Relaxed crystal structures

La3CuS5 (Pnma), relaxed in r2SCAN:
{"group": "Pnma", "cell": {"a": 12.167, "b": 8.771, "c": 7.783}, "sites": [["La", "8d", 0.1791, 0.9862, 0.038], ["La", "4c", 0.9947, 0.25, 0.4233], ["Cu", "4c", 0.1186, 0.25, 0.8042], ["S", "8d", 0.0964, 0.0307, 0.6669], ["S", "4c", 0.2214, 0.25, 0.3124], ["S", "4c", 0.3087, 0.25, 0.8347], ["S", "4c", 0.0031, 0.25, 0.0346]]}

Cu4Hf7S16 (R-3m), relaxed in r2SCAN:
{"group": "R-3m", "cell": {"a": 7.361, "c": 35.531}, "sites": [["Hf", "3b", 0, 0, 0.5], ["Hf", "18h", 0.1622, 0.8378, 0.0802], ["Cu", "6c", 0, 0, 0.1889], ["Cu", "6c", 0, 0, 0.308], ["S", "6c", 0, 0, 0.1235], ["S", "6c", 0, 0, 0.375], ["S", "18h", 0.8359, 0.1641, 0.0439], ["S", "18h", 0.8398, 0.1602, 0.5424]]}

Cu2Th3S7 (P1), relaxed in r2SCAN:
{"group": "P1", "cell": {"a": 8.22, "b": 8.269, "c": 8.274, "alpha": 97.55, "beta": 97.03, "gamma": 97.63}, "sites": [["Th", "1a", 0.5714, 0.2857, 0.1429], ["Th", "1a", 0.1702, 0.5873, 0.2979], ["Th", "1a", 0.3133, 0.167, 0.5815], ["Th", "1a", 0.4239, 0.7095, 0.8508], ["Th", "1a", 0.8644, 0.4093, 0.6942], ["Th", "1a", 0.7191, 0.8475, 0.4066], ["Cu", "1a", 0.1203, 0.8596, -0.0018], ["Cu", "1a", 0.8856, 0.02, 0.7982], ["Cu", "1a", 0.1041, 0.1596, 1.0289], ["Cu", "1a", 0.8273, 0.871, 0.0277], ["S", "1a", 0.2633, 0.2662, 0.2671], ["S", "1a", 0.5998, 0.9498, 0.1149], ["S", "1a", 0.1247, 0.5876, 0.9548], ["S", "1a", 0.9703, 0.1077, 0.5748], ["S", "1a", 0.763, 0.7529, 0.7525], ["S", "1a", 0.2915, 0.0389, 0.8866], ["S", "1a", 0.8606, 0.2458, -0.0234], ["S", "1a", 0.0181, 0.8686, 0.2478], ["S", "1a", 0.8341, 0.5198, 0.3738], ["S", "1a", 0.3936, 0.8327, 0.5285], ["S", "1a", 0.5396, 0.3969, 0.819], ["S", "1a", 0.1953, 0.4806, 0.6062], ["S", "1a", 0.6172, 0.184, 0.4657], ["S", "1a", 0.4849, 0.6033, 0.1827]]}

Cu2Th3S7 (P21/c), relaxed in r2SCAN:
{"group": "P2_1/a", "cell": {"a": 12.815, "b": 10.826, "c": 9.7, "beta": 120.8}, "sites": [["Th", "4e", 0.0159, 0.0698, 0.2949], ["Th", "4e", 0.168, 0.5822, 0.2068], ["Th", "4e", 0.3503, 0.901, 0.2716], ["Cu", "4e", 0.3045, 0.2118, 0.4337], ["Cu", "4e", 0.051, 0.1918, 0.981], ["S", "4e", 0.3567, 0.4105, 0.4152], ["S", "4e", 0.1758, 0.2363, 0.531], ["S", "4e", 0.4101, 0.0345, 0.5759], ["S", "4e", 0.1905, 0.0927, 0.2072], ["S", "4e", 0.097, 0.4054, 0.9762], ["S", "4e", 0.1092, 0.1421, 0.802], ["S", "4e", 0.8779, 0.2019, 0.9889]]}
